Relaxed point defects in Zn4V2O9 (P21)

Each is one defect in a periodic cell, named by the atoms that it adds and removes. Nearby atoms may have rearranged, and its site needn't be the most stable one. Unless it was free, the lattice is the bulk crystal's, which may come from another functional.

Bi in place of one V atom (BiO72V15Zn32, charge +1, atomic moments summing to 0.9 μB), loosely relaxed in r2SCAN:
120
Lattice="-4.9791 0 -9.1552 9.668 -8.1349 -0.0451 -9.668 -8.1349 0.0451" pbc="T T T"
V -3.562 -6.782 -9.151
V -6.302 -2.662 -9.137
Bi -13.029 -7.442 -8.997
V -9.626 -6.686 -8.862
V 0.006 -6.732 -8.867
O -1.849 -11.214 -8.753
O -6.449 -4.322 -8.729
O -1.903 -3.198 -8.694
O -6.659 -12.407 -8.612
O -5.224 -6.757 -8.456
O -5.282 -14.862 -8.353
Zn -3.512 -10.243 -8.397
O -8.906 -10.685 -8.089
O 0.838 -10.642 -8.126
O -9.388 -5.236 -8.062
Zn -3.583 -2.406 -8.079
O 0.052 -5.292 -7.961
O -6.429 -9.652 -7.917
O -0.377 -7.996 -7.761
O -2.591 -6.394 -7.768
O -6.203 -1.668 -7.787
O -2.288 -14.447 -7.674
O -9.876 -7.953 -7.719
O -3.513 -0.666 -7.264
Zn -2.163 -12.608 -7.234
Zn -5.413 -5.127 -7.182
Zn -1.936 -4.635 -7.249
Zn -5.35 -13.262 -7.114
O -3.989 -11.902 -7.015
Zn -5.462 -8.222 -6.998
Zn 4.177 -8.204 -6.946
O -3.888 -3.94 -6.882
Zn -8.616 -9.163 -6.792
O -3.691 -9.1 -6.816
Zn 0.931 -9.133 -6.755
Zn 1.123 -4.05 -6.804
Zn 1.021 -12.167 -6.749
Zn -2.074 -7.97 -6.574
Zn -11.516 -7.803 -6.382
O -7.245 -7.919 -6.088
O 2.351 -7.938 -6.11
O -7.072 -5.061 -6.078
O 2.613 -5.1 -6.071
O -0.861 -12.016 -5.868
O -4.85 -6.672 -5.836
O 4.821 -6.718 -5.781
O -0.816 -3.918 -5.819
Zn -4.107 -10.624 -5.573
O -0.871 -9.181 -5.563
O -8.068 -10.631 -5.478
O 1.49 -10.642 -5.498
O -10.48 -9.23 -5.533
V -7.461 -6.486 -5.125
V 2.21 -6.504 -5.103
Zn -4.194 -3.366 -5.099
O -2.305 -6.688 -4.967
O -2.267 -14.88 -4.78
V -1.069 -10.672 -4.766
O -9.095 -6.401 -4.78
V -1.054 -2.569 -4.766
O 0.594 -6.338 -4.72
O 4.063 -10.406 -4.543
O -5.574 -10.337 -4.384
V -3.932 -6.577 -4.42
V -3.922 -14.769 -4.304
O -2.7 -10.785 -4.202
V 2.458 -10.544 -4.066
O -2.664 -2.645 -4.135
V -7.189 -10.53 -3.992
O -4.156 -4.968 -3.767
O -6.481 -6.515 -3.685
O -4.174 -13.243 -3.575
O 3.112 -6.565 -3.629
Zn -0.907 -6.482 -3.588
Zn -0.813 -14.58 -3.47
O -0.055 -2.609 -3.36
O -0.12 -10.617 -3.333
O -4.113 -7.878 -3.263
O 5.496 -7.949 -3.227
O 2.126 -9.116 -3.12
O 2.296 -11.942 -3.02
O -7.579 -9.106 -2.989
O 2.34 -3.822 -3.037
Zn -2.975 -11.985 -2.563
Zn -5.963 -8.089 -2.452
Zn -2.869 -3.837 -2.466
Zn 3.636 -8.112 -2.363
Zn 3.738 -5.072 -2.413
Zn -5.921 -5.025 -2.386
O -1.343 -13.086 -2.267
O -1.285 -4.974 -2.347
Zn -9.379 -9.142 -2.209
O -1.025 -7.79 -2.162
O -8.527 -6.333 -2.159
O -1.05 -15.969 -2.086
Zn 0.392 -12.084 -2.145
Zn 0.419 -9.041 -2.076
Zn 0.521 -4.091 -2.134
Zn -2.837 -8.526 -1.913
Zn 6.771 -8.522 -1.873
O -4.648 -12.041 -1.368
O -2.488 -10.353 -1.359
O -4.575 -3.897 -1.427
O -2.358 -2.197 -1.296
O 1.309 -5.585 -1.172
O 1.239 -13.605 -1.147
O -5.314 -9.367 -1.055
O 4.587 -9.356 -1.118
O -5.829 -6.573 -1.053
O 3.823 -6.584 -1.014
Zn -1.46 -6.16 -0.783
O 0.168 -10.691 -0.672
O 0.332 -2.488 -0.678
Zn -1.466 -14.224 -0.644
O 1.627 -8.395 -0.536
O -3.148 -7.098 -0.501
O 6.52 -7.088 -0.42
V 4.676 -10.814 -0.284
V -5.099 -10.826 -0.232
V -1.491 -10.793 0.004

Bi in place of one V atom (BiO72V15Zn32, charge +4), loosely relaxed in r2SCAN:
120
Lattice="-4.9791 0 -9.1552 9.668 -8.1349 -0.0451 -9.668 -8.1349 0.0451" pbc="T T T"
V -3.501 -6.652 -9.159
V -6.306 -10.767 -9.134
V -6.389 -2.681 -9.122
O -1.863 -11.087 -8.88
V -9.654 -6.744 -8.916
O -1.837 -3.094 -8.812
O -6.54 -12.415 -8.674
V 0.04 -6.767 -8.724
Zn -3.329 -9.847 -8.65
O -6.568 -4.315 -8.617
O -5.243 -14.886 -8.475
O -5.152 -6.679 -8.539
Zn -3.456 -2.061 -8.424
O 0.813 -10.703 -8.223
O -8.879 -10.677 -8.105
O -9.645 -5.247 -8.104
O -2.611 -14.463 -7.859
O -6.272 -9.694 -7.857
O 3.245 -9.641 -7.924
O 0.066 -5.28 -7.923
O -10.033 -7.978 -7.767
O -2.566 -6.33 -7.742
Zn -1.925 -12.633 -7.618
O -0.316 -8.054 -7.579
Zn -5.607 -13.236 -7.177
Zn -2.074 -4.476 -7.242
Zn 1.244 -9.169 -6.961
Zn -5.483 -8.105 -7.04
Zn -5.391 -4.957 -7.049
O -3.903 -3.728 -7.037
Zn 1.023 -12.227 -6.867
O -3.665 -9.054 -6.924
Zn 4.246 -8.156 -6.941
Zn -8.71 -9.109 -6.764
O -3.669 -0.908 -6.839
O -3.88 -12.219 -6.683
Zn 0.971 -4.003 -6.718
Zn -11.689 -7.947 -6.588
Zn -2.033 -7.897 -6.514
O -7.318 -7.836 -6.168
O 2.461 -7.922 -6.058
O -0.878 -12.106 -6.021
O -7.129 -4.994 -6.015
O 2.459 -5.044 -6.004
O -4.875 -6.578 -5.907
O -5.081 -14.638 -5.787
O -0.891 -3.858 -5.793
Zn -3.99 -10.448 -5.646
Zn -4.056 -2.439 -5.597
O -8.109 -10.586 -5.514
O 1.164 -10.581 -5.49
O -10.496 -9.173 -5.533
O -1.361 -9.349 -5.332
O -1.986 -14.756 -5.175
V -7.407 -6.467 -5.079
Bi -3.57 -13.522 -5.002
O -2.343 -6.666 -4.96
V 2.266 -6.502 -5.027
V -1.011 -10.87 -4.799
O 3.908 -10.447 -4.786
O 0.633 -6.488 -4.678
V -1.094 -2.485 -4.732
O -5.511 -10.531 -4.506
O -8.942 -6.36 -4.463
V -3.989 -6.598 -4.415
O -2.763 -11.486 -4.264
V 2.369 -10.586 -4.168
O -2.743 -2.531 -4.162
V -7.14 -10.563 -4.08
O -6.336 -6.582 -3.704
Zn -0.911 -14.763 -3.566
Zn -0.943 -6.471 -3.618
O -4.116 -5.1 -3.61
O 3.078 -6.526 -3.47
O -4.103 -8.001 -3.355
O -0.232 -10.759 -3.26
O -0.128 -2.494 -3.316
O 2.097 -9.2 -3.154
O 2.294 -11.981 -3.117
O -7.498 -9.131 -3.138
O 5.619 -7.495 -3.125
O 2.273 -3.807 -3.083
O -3.929 -14.289 -2.901
Zn -2.914 -3.851 -2.618
Zn -5.976 -8.148 -2.408
Zn -5.949 -5.07 -2.424
O -1.281 -4.968 -2.355
O -1.324 -13.194 -2.324
Zn -2.832 -11.949 -2.3
Zn 0.485 -12.26 -2.161
Zn 0.347 -9.062 -2.189
Zn 3.445 -8.069 -2.242
O -1.051 -7.773 -2.172
Zn 0.466 -4.039 -2.18
O -1.124 -16.03 -2.12
Zn -9.231 -9.08 -2.063
Zn 3.467 -5.07 -2.126
Zn -2.878 -8.498 -1.914
Zn 6.729 -8.597 -1.799
O -4.623 -12.088 -1.512
O -4.643 -3.881 -1.454
O 1.292 -13.773 -1.266
O -2.371 -10.303 -1.301
O 4.748 -9.268 -1.316
O -2.416 -2.306 -1.34
O -5.05 -9.368 -1.134
O -5.809 -6.614 -1.079
O 1.495 -5.375 -1.114
O 3.863 -6.623 -0.863
Zn -1.502 -14.354 -0.774
Zn -1.476 -6.111 -0.771
O 0.304 -10.693 -0.691
O 1.711 -8.243 -0.711
O 0.207 -2.59 -0.668
O -8.067 -8.416 -0.519
V 4.694 -10.746 -0.411
O -3.12 -7.098 -0.431
V -4.989 -10.828 -0.302
O 6.549 -7.167 -0.272
V 1.368 -14.927 -0.042

Bi in place of one V atom (BiO72V15Zn32, charge +3, atomic moments summing to 2.7 μB), loosely relaxed in r2SCAN:
120
Lattice="-4.9791 0 -9.1552 9.668 -8.1349 -0.0451 -9.668 -8.1349 0.0451" pbc="T T T"
V -3.57 -6.791 -9.151
V -6.447 -10.813 -9.146
V -6.31 -2.663 -9.128
Bi -13.029 -7.566 -8.901
V -9.638 -6.665 -8.878
V 0.011 -6.721 -8.87
O -1.823 -11.218 -8.744
O -6.46 -4.324 -8.719
O -1.895 -3.198 -8.688
O -6.631 -12.437 -8.619
O -5.23 -6.774 -8.454
O -5.238 -14.873 -8.396
Zn -3.465 -10.213 -8.449
O -8.899 -10.655 -8.08
O 0.871 -10.641 -8.137
O -9.46 -5.216 -8.062
Zn -3.598 -2.473 -8.071
O 0.052 -5.28 -7.968
O -6.385 -9.695 -7.901
O -0.378 -7.99 -7.772
O -2.604 -6.412 -7.764
O -6.189 -1.665 -7.782
O -9.96 -7.913 -7.697
O -2.383 -14.446 -7.606
Zn -1.933 -4.655 -7.255
Zn -2.086 -12.608 -7.249
Zn -5.421 -5.152 -7.182
O -3.499 -0.712 -7.243
Zn -5.355 -13.273 -7.113
O -3.933 -11.942 -7.012
Zn -5.474 -8.234 -6.995
Zn 4.149 -8.21 -6.921
O -3.891 -3.98 -6.871
Zn 1.051 -12.155 -6.769
Zn -8.671 -9.158 -6.768
O -3.695 -9.145 -6.823
Zn 0.936 -9.119 -6.775
Zn 1.118 -4.047 -6.804
Zn -2.075 -7.973 -6.598
Zn -11.498 -7.801 -6.331
O -7.288 -7.913 -6.11
O 2.339 -7.925 -6.104
O -7.081 -5.071 -6.067
O 2.617 -5.092 -6.078
O -0.837 -12.021 -5.86
O -4.873 -6.714 -5.822
O 4.828 -6.715 -5.804
O -0.827 -3.916 -5.825
Zn -4.102 -10.64 -5.572
O -0.892 -9.188 -5.594
O -8.084 -10.631 -5.476
O 1.478 -10.627 -5.493
O -10.465 -9.22 -5.518
V -7.462 -6.494 -5.116
V 2.216 -6.49 -5.094
Zn -4.202 -3.382 -5.098
O -2.31 -6.706 -4.974
O -2.282 -14.859 -4.792
V -1.069 -10.662 -4.782
V -1.065 -2.579 -4.77
O -9.089 -6.383 -4.729
O 0.611 -6.32 -4.678
O 4.052 -10.429 -4.541
O -5.582 -10.328 -4.411
V -3.929 -6.593 -4.417
V -3.947 -14.756 -4.304
O -2.695 -10.792 -4.214
V 2.449 -10.536 -4.065
O -2.672 -2.642 -4.145
V -7.193 -10.522 -3.996
O -4.156 -4.981 -3.77
O -6.487 -6.522 -3.667
O -4.16 -13.227 -3.577
O 3.161 -6.553 -3.642
Zn -0.919 -6.475 -3.586
Zn -0.866 -14.58 -3.499
O -0.071 -2.634 -3.363
O -0.13 -10.543 -3.337
O -4.108 -7.875 -3.239
O 5.515 -7.938 -3.229
O 2.139 -9.1 -3.134
O 2.27 -11.94 -2.991
O -7.594 -9.102 -2.984
O 2.341 -3.811 -3.042
Zn -2.975 -11.97 -2.559
Zn -5.953 -8.106 -2.457
Zn -2.854 -3.826 -2.472
Zn 3.65 -8.103 -2.363
Zn 3.738 -5.054 -2.402
Zn -5.879 -5.004 -2.417
O -1.29 -13.064 -2.288
O -1.289 -4.974 -2.341
Zn 0.382 -11.998 -2.208
Zn -9.418 -9.182 -2.223
O -8.515 -6.356 -2.169
O -1.023 -15.942 -2.086
Zn 0.435 -8.994 -2.085
O -1.032 -7.773 -2.146
Zn 0.524 -4.102 -2.138
Zn -2.824 -8.537 -1.907
Zn 6.772 -8.509 -1.852
O -4.643 -12.013 -1.371
O -2.464 -10.361 -1.351
O -4.556 -3.895 -1.431
O 1.188 -13.615 -1.297
O -2.341 -2.182 -1.301
O 1.308 -5.594 -1.17
O 4.603 -9.355 -1.12
O -5.328 -9.34 -1.023
O 3.83 -6.577 -1.015
O -5.866 -6.546 -1.029
Zn -1.461 -6.154 -0.778
O 0.196 -10.724 -0.672
O 0.328 -2.488 -0.672
Zn -1.477 -14.21 -0.645
O 1.631 -8.41 -0.536
O -3.161 -7.098 -0.471
O 6.529 -7.075 -0.426
V 4.701 -10.811 -0.29
V -5.098 -10.81 -0.223
